Relaxed surfaces of Bi2Lu3O5Cl5 (P21/m)

Miller indices refer to the conventional cell with roughly a = 19.0 Å, b = 3.7 Å, c = 11.4 Å, beta = 131.8°. A slab's termination, or an adsorbate's site, needn't be the most stable one. Unless it was free, the lattice is the bulk crystal's, which may come from another functional.

A (001) slab (8 Bi, 20 Cl, 12 Lu and 20 O atoms), relaxed in r2SCAN:
60
Lattice="3.7489 0 0 0 18.9836 0 0 0 28.5183" pbc="T T F"
Cl 0.937 8.438 7.584
Cl 0.937 12.801 7.649
Cl 0.937 4.304 7.735
Cl 0.937 0.865 7.829
Cl 0.937 16.275 7.808
Bi 2.812 6.597 9.041
Bi 2.812 10.531 9.016
Lu 2.812 2.728 9.227
Lu 2.812 14.306 9.214
Lu 2.812 18.004 9.295
O 2.812 8.545 10.246
O 0.937 6.619 10.33
O 0.937 10.472 10.25
O 2.812 12.36 10.261
O 2.812 0.902 10.384
O 0.937 2.794 10.403
O 2.812 4.696 10.352
O 0.937 14.265 10.37
O 2.812 16.133 10.394
O 0.937 18.007 10.427
Lu 0.937 12.405 11.442
Lu 0.937 0.887 11.529
Bi 0.937 8.555 11.549
Lu 0.937 16.13 11.508
Bi 0.937 4.645 11.604
Cl 2.812 10.741 12.856
Cl 2.812 14.176 12.915
Cl 2.812 2.524 12.988
Cl 2.812 6.732 13.003
Cl 2.812 17.93 12.993
Cl 0.937 1.175 15.531
Cl 0.937 4.752 15.526
Cl 0.937 15.951 15.515
Cl 0.937 8.506 15.603
Cl 0.937 11.941 15.662
Bi 2.812 18.038 16.914
Lu 2.812 2.812 16.99
Lu 2.812 6.553 17.01
Bi 2.812 14.128 16.97
Lu 2.812 10.278 17.076
O 2.812 0.905 18.115
O 0.937 2.797 18.134
O 2.812 4.676 18.092
O 0.937 6.55 18.124
O 2.812 8.417 18.148
O 2.812 16.063 18.188
O 0.937 17.987 18.166
O 0.937 10.322 18.257
O 2.812 12.211 18.268
O 0.937 14.137 18.272
Lu 0.937 4.679 19.224
Lu 0.937 0.971 19.291
Lu 0.937 8.377 19.304
Bi 0.937 12.152 19.502
Bi 0.937 16.086 19.477
Cl 2.812 2.834 20.69
Cl 2.812 6.408 20.71
Cl 2.812 18.378 20.783
Cl 2.812 9.882 20.87
Cl 2.812 14.245 20.934
